Relaxed surfaces of Rb12O3Br5 (P-62m)

Miller indices refer to the conventional cell with roughly a = 14.1 Å, c = 4.5 Å. A slab's termination, or an adsorbate's site, needn't be the most stable one. Unless it was free, the lattice is the bulk crystal's, which may come from another functional.

A (10-10) slab (5 Br, 3 O and 12 Rb atoms), relaxed in r2SCAN+rVV10:
20
Lattice="4.4184 0 0 0 13.709 0 0 0 26.7199" pbc="T T F"
Rb 0 10.345 8.01
Rb 2.209 6.788 8.125
O 2.209 9.169 9.338
Br 0 13.541 9.821
Br 0 4.961 10.008
Rb 2.209 2.348 10.592
Rb 0 8.226 10.873
Rb 2.209 11.343 10.942
Rb 0 0.526 13.36
O 2.209 2.248 13.36
Rb 0 4.004 13.36
Br 0 10.583 13.36
Rb 0 8.226 15.847
Rb 2.209 11.343 15.778
Rb 2.209 2.348 16.128
Br 0 4.961 16.711
Br 0 13.541 16.899
O 2.209 9.169 17.382
Rb 2.209 6.788 18.595
Rb 0 10.345 18.71

A (11-20) slab (10 Br, 6 O and 24 Rb atoms), relaxed in r2SCAN+rVV10 with the first 14 atoms held:
40
Lattice="4.4184 0 0 0 23.7448 0 0 0 29.0014" pbc="T T F"
Rb 2.209 9.218 12.41
Rb 2.209 14.527 12.41
O 2.209 3.976 12.509
O 2.209 11.872 12.541
O 2.209 19.769 12.509
Rb 0 2.307 13.473
Rb 0 21.438 13.473
Rb 0 11.872 14.197
Br 0 7.915 14.805
Br 0 15.83 14.805
Rb 2.209 5.189 14.873
Rb 2.209 18.555 14.873
Br 0 3.491 16.82
Br 0 20.254 16.82
Rb 2.209 6.865 8.012
Rb 2.209 16.88 8.012
Br 0 4.485 8.423
Br 0 19.26 8.423
Br 0 8.525 9.943
Br 0 15.22 9.943
Rb 2.209 2.516 10.165
Rb 2.209 21.229 10.165
Rb 0 11.872 10.628
Br 0 0 10.987
Rb 0 5.426 11.694
Rb 0 18.319 11.694
Rb 2.209 9.407 17.001
Rb 2.209 14.338 17.001
Rb 0 0 17.59
Br 0 11.872 17.746
Rb 0 6.45 18.757
Rb 0 17.295 18.757
O 2.209 8.074 19.16
O 2.209 15.671 19.16
Rb 2.209 2.65 19.308
Rb 2.209 21.095 19.308
O 2.209 0 19.414
Rb 0 9.348 20.279
Rb 0 14.397 20.279
Rb 0 0 21.214

A (11-21) slab (15 Br, 9 O and 36 Rb atoms), relaxed in r2SCAN+rVV10 with the first 20 atoms held:
60
Lattice="14.4035 0 0 -5.1687 13.4442 0 0 0 26.0705" pbc="T T F"
Rb 5.246 3.563 11.664
Rb 1.443 6.175 11.664
Rb 7.633 6.635 11.789
Rb 3.454 9.506 11.789
Rb 7.617 11.089 12.056
Br 10.59 8.428 12.385
Br 4.066 12.909 12.385
Rb 12.126 1.373 12.945
Rb -3.07 11.811 12.945
O 7.758 4.272 12.999
O 1.204 8.774 12.999
O 9.083 13.223 13.016
Br 4.629 0.574 13.477
Br -1.126 4.527 13.477
Rb 1.443 2.101 13.829
Br 5.984 8.712 13.915
Rb 7.633 1.947 14.28
Rb -0.922 7.823 14.28
Rb 10.012 5.02 14.407
Rb 1.093 11.147 14.407
Rb 6.312 4.447 7.953
Rb 1.886 7.487 7.953
Rb 4.071 1.532 8.246
Rb -0.03 4.35 8.246
Rb 6.295 9.165 8.427
Br 8.881 6.576 8.676
Br 2.951 10.649 8.676
Rb 9.905 9.846 8.973
Rb 5.636 12.779 8.973
O 7.68 11.18 9.446
O 6.239 2.36 9.537
O -0.036 6.67 9.537
Br 11.911 2.457 9.702
Br -1.98 12 9.702
Br 4.604 6.703 10.091
Rb 0.036 0.053 10.158
Rb 11.957 5.922 10.376
Rb 1.237 13.286 10.376
Rb 8.638 3.054 10.656
Rb -0.25 9.159 10.656
Rb 6.752 5.569 15.33
Rb 2.775 8.301 15.33
Rb 8.902 8.783 15.65
Rb 5.004 11.461 15.65
Rb 9.037 13.156 15.895
Br 10.534 1.687 16.156
Br -2.206 10.437 16.156
O 1.35 1.965 16.444
O 9.273 6.289 16.576
O 2.543 10.912 16.576
Rb 3.438 0.399 16.807
Rb -0.861 3.352 16.807
Br 6.054 2.624 17.293
Br 0.277 6.593 17.293
Rb 2.72 3.96 17.42
Br 7.479 10.888 17.745
Rb 11.226 7.459 17.898
Rb 2.934 13.155 17.898
Rb 8.887 4.308 18.183
Rb 0.832 9.841 18.183

A (21-31) slab (20 Br, 12 O and 48 Rb atoms), relaxed in r2SCAN+rVV10 with the first 31 atoms held:
80
Lattice="14.4035 0 0 -3.8133 15.8583 0 0 0 29.7638" pbc="T T F"
Rb 6.602 7.822 12.369
O 2.559 13.201 12.446
Rb 2.449 15.837 13.26
Br 7.34 13.356 13.352
O 9.113 8.824 13.5
Br 0.23 9.184 13.906
Rb 0.434 12.577 13.914
Br 10.59 4.007 14.03
Rb -0.262 2.161 14.136
Rb -0.922 5.993 14.127
Rb 9.978 0.559 14.247
O 1.204 4.46 14.569
Rb 11.367 9.882 14.694
Rb 3.454 3.071 14.831
Br 5.984 5.341 14.832
Rb 2.798 6.908 14.816
Rb 4.154 13.15 14.905
Rb 10.344 13.626 14.919
Br -1.103 15.509 15.079
Rb 8.989 6.864 15.29
Rb 7.957 10.61 15.517
O 7.728 0.131 15.594
Rb 7.617 2.767 16.408
Br 12.508 0.285 16.5
O 10.469 11.612 16.649
Br 1.585 11.972 17.055
Rb 1.789 15.365 17.062
Br 11.946 6.795 17.178
Rb 1.093 4.949 17.284
Rb 0.434 8.781 17.275
Rb 11.333 3.347 17.395
Rb 2.86 9.713 8.152
Rb 7.055 7.082 8.61
Br 5.813 10.173 9.918
O 1.397 10.706 9.872
Rb 0.921 13.162 10.25
Rb -0.766 9.555 10.532
Br -1.054 6.151 10.721
Rb 12.017 3.082 10.825
O 7.86 6.233 10.772
Rb 4.743 13.358 10.944
Br 9.386 0.832 10.954
Rb 8.826 15.324 10.955
Rb 1.845 0.116 11.535
O -0.333 1.562 11.599
Br 4.344 2.295 11.64
Rb 8.825 10.67 11.641
Rb 7.437 3.884 11.674
Rb 1.361 3.979 11.653
Rb 10.135 6.925 11.744
Br -2.546 12.535 11.942
Rb 2.867 10.454 11.99
O 2.592 7.232 17.582
Rb 4.18 9.611 17.704
Rb -1.661 12.676 17.85
Rb 9.233 0.046 17.951
Rb 1.102 0.697 18.012
Rb 4.846 5.856 17.972
Br 7.415 8.171 17.974
Br 4.156 2.416 18.161
Rb 10.444 9.651 18.526
Rb 9.342 13.344 18.532
O 9.079 2.892 18.822
Rb 9.022 5.54 19.451
Br -0.649 3.034 19.73
O -2.612 14.493 19.799
Br -0.927 10.028 20.114
Br 2.957 14.885 20.229
Rb 6.842 2.436 20.323
Rb 2.579 7.76 20.34
O 4.061 10.057 20.323
Rb 1.982 11.608 20.525
Rb 5.475 12.348 20.708
Rb -0.38 15.658 20.724
Rb 10.637 2.188 20.9
Br 5.996 5.556 21.102
Br 8.702 11.167 21.056
Rb 6.236 8.862 21.226
Rb 14.002 0.054 21.453
Rb -2.68 12.457 21.653

A (10-11) slab (15 Br, 9 O and 36 Rb atoms), relaxed in r2SCAN+rVV10 with the first 23 atoms held:
60
Lattice="13.709 0 0 6.8545 12.6679 0 0 0 29.4322" pbc="T T F"
O 4.591 2.312 12.274
Rb 10.586 8.152 12.458
Br 6.855 6.791 12.965
Br 15.724 6.354 13.127
Rb 11.314 12.492 13.2
Rb 16.035 12.604 13.159
Rb 12.377 5.244 13.54
O 18.268 11.254 13.661
Rb 6.923 10.116 14.084
Rb 2.664 3.082 14.345
Rb 6.247 3.082 14.345
Br 9.678 3.082 14.345
Rb 13.778 8.716 14.605
O 11.414 7.579 15.029
Rb 12.377 0.92 15.15
Rb 9.18 6.229 15.531
Rb 4.46 6.34 15.49
Br 8.87 12.478 15.563
Br 13.709 12.041 15.725
Rb 17.44 10.68 16.232
O 4.591 3.853 16.415
Rb 10.586 9.693 16.599
Br 6.855 8.332 17.106
Rb 4.009 7.265 8.174
Br 6.646 5.17 8.936
Rb 16.312 10.932 8.863
Br 15.562 4.748 9.071
Rb 12.258 3.905 9.63
O 18.213 9.392 9.732
Rb 7.001 8.544 9.788
Br 9.765 1.448 10.12
Rb 6.356 1.829 10.234
Rb 13.612 7.249 10.326
Rb 2.438 1.711 10.63
Rb 19.172 11.879 11.101
Rb 9.154 4.751 11.242
O 11.51 5.935 11.164
Br 8.823 10.99 11.333
Rb 4.406 4.878 11.359
Br 13.859 10.491 11.539
Rb 17.377 9.071 12.226
Rb 4.393 1.4 17.429
Br 15.738 7.922 17.427
Rb 9.138 1.399 17.53
O 11.523 0.222 17.559
Rb 12.414 6.929 17.608
Rb 2.675 4.558 18.31
Rb 6.833 11.585 18.35
Rb 6.44 4.482 18.389
Br 10.031 4.633 18.52
O 11.472 9.249 19.027
Rb 13.877 10.306 18.998
Rb 12.265 2.101 19.252
Br 1.912 1.422 19.831
Br 6.538 0.931 19.957
O 4.538 5.149 19.983
Rb 4.57 7.635 20.048
Rb 9.658 7.672 20.066
Rb 10.76 11.317 20.576
Rb 4.435 3.269 21.614
